Relaxed surfaces of Cu2ZnSnSe3S (P1)

Miller indices refer to the conventional cell with roughly a = 5.7 Å, b = 5.7 Å, c = 7.0 Å, alpha = 114.0°, beta = 114.1°, gamma = 90.1°. A slab's termination, or an adsorbate's site, needn't be the most stable one. Unless it was free, the lattice is the bulk crystal's, which may come from another functional.

A (010) slab (6 Cu, 3 S, 9 Se, 3 Sn and 3 Zn atoms), relaxed in r2SCAN with the first 10 atoms held:
24
Lattice="5.6247 0 0 2.7844 6.2827 0 0 0 28.7663" pbc="T T F"
Se 7.107 5.558 11.558
Cu 5.757 1.137 12.174
Se 4.369 3.082 12.628
Cu 5.563 5.051 13.365
S 1.415 0.488 13.933
Sn 2.831 2.415 14.574
Se 6.953 4.392 15.242
Zn 2.876 6.212 15.795
Se 4.307 1.791 16.592
Cu 5.741 3.652 17.208
Se 4.088 0.608 7.288
Cu 2.814 5.43 7.961
Cu 5.251 2.15 8.632
S 4.279 4.197 8.911
Sn 5.712 6.186 9.486
Se 1.365 1.855 10.184
Zn 2.894 3.704 10.797
Se 4.335 5.595 17.654
Cu 2.868 1.185 18.489
S 1.504 2.986 18.857
Sn 2.826 4.955 19.673
Zn 5.366 2.611 20.25
Se 4.146 0.568 20.407
Se 4.278 4.242 21.559

A (010) slab (12 Cu, 6 S, 18 Se, 6 Sn and 6 Zn atoms), relaxed in r2SCAN with the first 22 atoms held:
48
Lattice="6.8721 0 0 2.3142 10.2846 0 0 0 29.3824" pbc="T T F"
Se 5.682 0.897 11.558
Se 3.403 6.04 11.558
Cu 1.093 0.34 12.174
Cu 5.686 5.482 12.174
Se 2.309 2.397 12.628
Se 6.902 7.539 12.628
Cu 4.593 2.103 13.365
Cu 2.314 7.245 13.365
S 5.613 4.046 13.933
S 3.334 9.188 13.933
Sn 1.076 3.533 14.574
Sn 5.669 8.675 14.574
Se 4.553 0.565 15.242
Se 2.274 5.708 15.242
Zn 4.565 5.03 15.795
Zn 9.158 10.172 15.795
Se 1.103 1.93 16.592
Se 5.696 7.073 16.592
Cu 3.386 1.373 17.208
Cu 7.98 6.515 17.208
Se 4.602 3.43 17.662
Se 2.323 8.572 17.662
Se 6.853 1.644 7.432
Se 4.53 6.631 7.389
Cu 8.452 9.897 8.048
Cu 6.433 6.408 8.679
Cu 1.911 1.294 8.771
S 3.3 3.017 8.872
S 7.941 8.043 8.969
Sn 3.493 7.522 9.422
Sn 5.598 2.498 9.488
Se 6.851 4.649 10.225
Se 4.567 9.758 10.234
Zn 2.31 4.006 10.7
Zn 6.88 9.165 10.74
Cu 4.559 8.189 18.408
Cu 6.863 3.019 18.463
S 7.963 5.006 18.911
S 5.611 10.151 18.909
Sn 7.99 9.863 19.55
Sn 3.416 4.453 19.657
Zn 2.264 1.322 20.303
Se 4.723 6.615 20.279
Zn 7.159 6.461 20.398
Se 6.787 1.662 20.469
Cu 2.978 7.611 21.253
Se 3.315 2.962 21.648
Se 7.791 8.335 21.712

A (100) slab (6 Cu, 3 S, 9 Se, 3 Sn and 3 Zn atoms), relaxed in r2SCAN with the first 10 atoms held:
24
Lattice="5.6275 0 0 -2.8003 6.2757 0 0 0 28.9957" pbc="T T F"
Cu 2.801 0.068 11.781
Se -1.431 4.428 12.177
Zn -0.127 2.5 12.952
S 4.081 0.72 13.542
Sn 2.711 5.077 14.173
Se 1.265 3.081 14.895
Cu 2.8 1.266 15.331
Se -1.394 5.726 16.149
Cu -0.014 3.842 16.818
Se 4.181 1.925 17.215
Se 1.333 0.619 7.15
Zn -0.489 5.178 8.428
S 4.079 3.174 8.467
Sn -0.079 1.342 9.064
Se 1.353 5.593 9.923
Cu 2.847 3.709 10.26
Se 1.401 1.944 11.128
Zn 5.519 0.027 17.971
S 1.301 4.485 18.561
Sn 2.749 2.583 19.248
Se 1.349 0.503 19.949
Cu -0.3 4.532 20.055
Cu -0.164 1.923 20.847
Se 3.864 3.371 21.452

A (10-1) slab (6 Cu, 3 S, 9 Se, 3 Sn and 3 Zn atoms), relaxed in r2SCAN with the first 10 atoms held:
24
Lattice="5.6275 0 0 -2.8157 6.2938 0 0 0 28.8039" pbc="T T F"
Se 4.081 3.238 11.618
Cu 2.801 5.233 12.163
S 1.269 0.739 12.697
Cu -0.012 2.499 13.333
Se 1.37 4.402 13.934
Sn 2.7 0.095 14.611
Se 4.222 2.065 15.276
Zn 2.673 3.866 15.941
Se -1.562 5.769 16.641
Cu -0.026 1.471 17.186
S -1.253 4.576 7.46
Cu 2.844 3.202 7.989
Cu -2.576 5.853 8.665
Se 1.299 1.806 8.876
Sn -0.156 3.859 9.546
Se 1.375 5.825 10.27
Zn 2.648 1.377 10.935
S 1.275 3.267 17.705
Cu -0.091 4.948 18.406
Se 4.074 0.653 18.859
Sn 2.678 2.687 19.699
Zn 0.256 0.303 20.375
Se -1.361 4.538 20.391
Se 1.259 2.018 21.627

A (-111) slab (8 Cu, 4 S, 12 Se, 4 Sn and 4 Zn atoms), relaxed in r2SCAN with the first 16 atoms held:
32
Lattice="6.8949 0 0 -0.0189 7.9456 0 0 0 24.9665" pbc="T T F"
S 4.734 0.072 10.435
Se 4.72 3.879 10.387
Se 1.123 6.006 10.391
Se 1.27 1.955 10.58
Cu 6.863 0.019 11.213
Cu 3.614 1.884 11.225
Zn 0.102 3.984 11.332
Sn 3.543 5.999 11.259
Se 3.44 2.04 13.638
Se 0.123 7.859 13.635
S 0.138 4.052 13.683
Se 3.568 5.935 13.827
Sn 5.86 2.034 14.507
Cu 2.267 3.999 14.46
Cu 5.912 5.864 14.472
Zn 2.419 0.019 14.579
Se 5.764 1.999 7.125
Se 2.438 7.827 7.132
S 2.457 4.027 7.274
Se 5.888 5.876 7.305
Cu 4.628 3.996 7.923
Cu 1.261 5.841 7.921
Sn 1.29 2.009 7.963
Zn 4.744 7.875 8.027
S 2.391 0.126 16.907
Se 2.343 4.125 16.918
Se 5.916 6.151 16.924
Cu 4.567 0.082 17.124
Cu 1.333 2.037 17.123
Se 5.863 2.074 17.134
Zn 4.678 4.176 17.157
Sn 1.335 6.196 18.334
